Relaxed surfaces of AsZnBe3Te3K (P3m1)

Miller indices refer to the conventional cell with roughly a = 4.1 Å, c = 14.8 Å. A slab's termination, or an adsorbate's site, needn't be the most stable one. Unless it was free, the lattice is the bulk crystal's, which may come from another functional.

A (11-20) slab (6 As, 18 Be, 6 K, 18 Te and 6 Zn atoms), relaxed in r2SCAN:
54
Lattice="7.0854 0 0 0 14.7873 0 0 0 25.7868" pbc="T T F"
K 2.437 8.939 7.292
As 6.959 0.006 7.36
Te 4.735 3.154 7.843
Te 0.076 6.45 7.767
Te 4.646 11.632 7.769
Be 6.822 2.089 8.214
Be 6.699 12.708 8.182
Zn 1.99 14.683 8.309
Be 5.177 5.398 8.443
K 5.917 9.031 9.656
Te 1.185 11.633 9.746
Zn 6.046 14.786 9.669
Te 1.224 3.133 9.835
Be 1.157 5.636 9.784
Te 3.537 6.473 9.85
Be 3.604 12.466 9.818
As 3.664 0.014 9.901
Be 3.606 2.325 9.871
K 2.357 9.037 11.819
As 0.043 14.785 11.793
Be 0.024 2.315 11.875
Te 4.756 3.16 11.911
Be 4.74 5.638 11.914
Te 0.011 6.464 11.868
Te 4.731 11.597 11.903
Be 7.084 12.472 11.865
Zn 2.412 14.773 11.93
Be 3.567 2.315 13.912
Te 1.213 3.16 13.876
Be 1.197 5.638 13.872
Te 3.554 6.464 13.919
Te 1.188 11.597 13.884
Be 3.541 12.472 13.922
Zn 5.955 14.773 13.857
K 5.899 9.037 13.968
As 3.586 14.785 13.994
As 0.121 0.014 15.885
Be 0.063 2.325 15.916
Te 7.08 6.473 15.937
Te 4.767 3.133 15.952
Be 4.7 5.636 16.002
Te 4.728 11.633 16.041
Be 0.062 12.466 15.969
K 2.374 9.031 16.13
Zn 2.503 14.786 16.118
Be 1.634 5.398 17.343
Zn 5.533 14.683 17.478
Be 3.279 2.089 17.573
Be 3.156 12.708 17.604
Te 1.192 3.154 17.943
Te 3.618 6.45 18.02
Te 1.103 11.632 18.018
As 3.417 0.006 18.427
K 5.979 8.939 18.495

A (11-21) slab (12 As, 36 Be, 12 K, 36 Te and 12 Zn atoms), relaxed in r2SCAN with the first 38 atoms held:
108
Lattice="14.1707 0 0 3.5427 14.928 0 0 0 27.7165" pbc="T T F"
K 2.362 8.37 11.832
K 9.447 8.37 11.832
Te 4.724 10.933 12.187
Te 11.809 10.933 12.187
Be 7.085 11.81 12.308
Be 14.171 11.81 12.308
As 7.085 14.082 12.622
Zn 9.447 14.069 12.62
As 14.171 14.082 12.622
Zn 16.533 14.069 12.62
Be 3.543 1.432 12.937
Be 10.628 1.432 12.937
Te 1.181 2.26 13.052
Te 8.266 2.26 13.052
Be 1.181 4.695 13.389
Be 8.266 4.695 13.389
Te 3.543 5.531 13.504
Te 10.628 5.531 13.504
K 5.904 8.09 13.858
K 12.99 8.09 13.858
Te 8.266 10.653 14.213
Te 15.352 10.653 14.213
Be 3.543 11.53 14.334
Be 10.628 11.53 14.334
As 3.543 13.801 14.648
Zn 5.904 13.788 14.646
As 10.628 13.801 14.648
Zn 12.99 13.788 14.646
Be 7.085 1.151 14.963
Be 14.171 1.151 14.963
Te 4.724 1.98 15.078
Te 11.809 1.98 15.078
Be 4.724 4.415 15.415
Be 11.809 4.415 15.415
Te 7.085 5.251 15.53
Te 14.171 5.251 15.53
K 2.362 7.81 15.884
K 9.447 7.81 15.884
K 2.475 9.023 7.562
Te 4.703 11.436 8.146
Te 11.702 11.558 8.093
As 6.913 14.672 8.183
As 14.003 14.717 8.183
Be 6.731 12.489 8.725
Be 13.729 12.539 8.691
Te 1.173 2.828 9.035
Te 8.228 2.828 9.026
Zn 9.054 14.385 9.046
Zn 16.13 14.511 9.069
K 6.282 8.491 9.244
Be 3.251 1.697 9.289
Be 10.318 1.73 9.29
Te 3.553 6.167 9.427
Te 10.618 6.097 9.464
K 12.75 8.696 9.529
Be 1.575 4.97 9.943
Be 8.657 4.943 9.962
Te 8.27 11.248 10.147
Te 15.321 11.23 10.09
Be 10.688 12.067 10.239
Be 3.592 12.028 10.251
Zn 6.046 14.346 10.492
Zn 13.118 14.364 10.489
As 3.645 14.341 10.635
As 10.722 14.382 10.648
Be 7.111 1.729 10.919
Be 14.205 1.71 10.921
Te 4.732 2.542 11.021
Te 11.823 2.528 11.031
Be 4.67 5.025 11.339
Be 11.738 5.015 11.332
Te 7.036 5.832 11.505
Te 14.129 5.843 11.487
Te 4.736 10.386 16.304
Te 11.828 10.39 16.295
Be 7.166 11.219 16.383
Be 14.229 11.18 16.389
As 7.184 13.53 16.632
As 14.275 13.486 16.635
Zn 9.584 13.514 16.782
Zn 16.674 13.512 16.775
Be 3.575 0.883 16.981
Be 10.671 0.868 16.977
Te 1.2 1.696 17.094
Te 8.289 1.681 17.083
Be 1.142 4.187 17.473
Be 8.221 4.171 17.506
Te 3.541 5.013 17.549
Te 10.595 4.997 17.505
Be 3.177 11.23 17.994
Be 10.277 11.267 17.984
K 6.144 7.467 18.182
Zn 5.503 13.233 18.188
Zn 12.586 13.322 18.202
Te 15.342 10.003 18.309
Te 8.264 10.107 18.26
K 12.665 7.61 18.444
Be 13.868 0.449 18.547
Be 6.783 0.456 18.551
Be 5.19 3.726 18.801
Be 12.185 3.751 18.774
Te 4.692 1.43 19.091
Te 11.786 1.434 19.094
As 3.363 13.185 19.087
As 10.455 13.205 19.101
Te 7.164 4.634 19.62
Te 14.184 4.7 19.566
K 2.285 7.044 20.176

A (11-22) slab (6 As, 18 Be, 6 K, 18 Te and 6 Zn atoms), relaxed in r2SCAN with the first 22 atoms held:
54
Lattice="7.0854 0 0 0 15.3427 0 0 0 27.9806" pbc="T T F"
Te 1.181 9.547 11.723
Be 3.543 10.4 11.959
Be 4.724 3.205 12.09
Te 0 4.018 12.315
As 3.543 12.61 12.57
Zn 5.904 12.598 12.567
K 2.362 6.508 13.004
Be 3.543 14.827 13.183
Te 1.181 0.291 13.406
Te 4.724 9.002 13.694
Be 0 9.855 13.93
Be 1.181 2.66 14.062
Te 3.543 3.473 14.287
As 0 12.065 14.541
Zn 2.362 12.052 14.538
K 5.904 5.963 14.975
Be 0 14.282 15.155
Te 4.724 15.088 15.378
Te 1.181 8.456 15.665
Be 3.543 9.309 15.901
Be 4.724 2.114 16.033
Te 0 2.927 16.258
Te 1.07 10.597 7.774
As 3.377 13.772 8.25
K 2.561 7.653 8.543
Be 3.097 11.535 8.472
Zn 5.509 13.357 9.067
Te 1.182 1.377 9.482
Be 3.254 0.216 9.59
Te 4.699 10.131 9.731
Be 0.051 10.904 9.945
Te 3.587 4.613 10.339
Zn 2.496 13.14 10.487
As 0.1 13.155 10.647
Be 1.615 3.363 10.664
K 5.928 7.096 10.899
Be 0.043 0.032 11.215
Te 4.747 0.815 11.423
As 3.634 11.518 16.483
Zn 6.035 11.503 16.607
K 2.321 5.376 17.084
Be 3.579 13.761 17.124
Te 1.201 14.532 17.333
Be 6.717 9.082 17.48
Te 4.696 7.859 17.636
Zn 1.944 11.106 18.001
Be 1.146 1.616 18.064
Te 3.532 2.404 18.189
Be 6.78 13.11 18.609
As 6.889 10.855 18.851
Be 5.184 1.026 19.289
Te 4.711 14.03 19.283
K 5.661 4.786 19.482
Te 0.078 1.869 20.193

A (0001) slab (2 As, 6 Be, 2 K, 6 Te and 2 Zn atoms), relaxed in r2SCAN with the first 8 atoms held:
18
Lattice="4.0907 0 0 0 7.0854 0 0 0 30.3473" pbc="T T F"
As 0 0 13.546
Zn 0 2.362 13.533
As 2.045 3.543 13.546
Zn 2.045 5.904 13.533
Be 0 0 15.846
Be 2.045 3.543 15.846
Te 2.045 1.181 16.682
Te 0 4.724 16.682
K 2.045 5.864 8.153
Te 2.045 1.207 10.331
Te 0 4.696 10.404
Be 0 0.034 11.24
Be 2.045 3.509 11.251
Be 2.045 1.148 19.15
Be 0 4.757 19.143
Te 2.045 3.569 19.94
Te 0 7.062 20.022
K 0 2.408 22.189
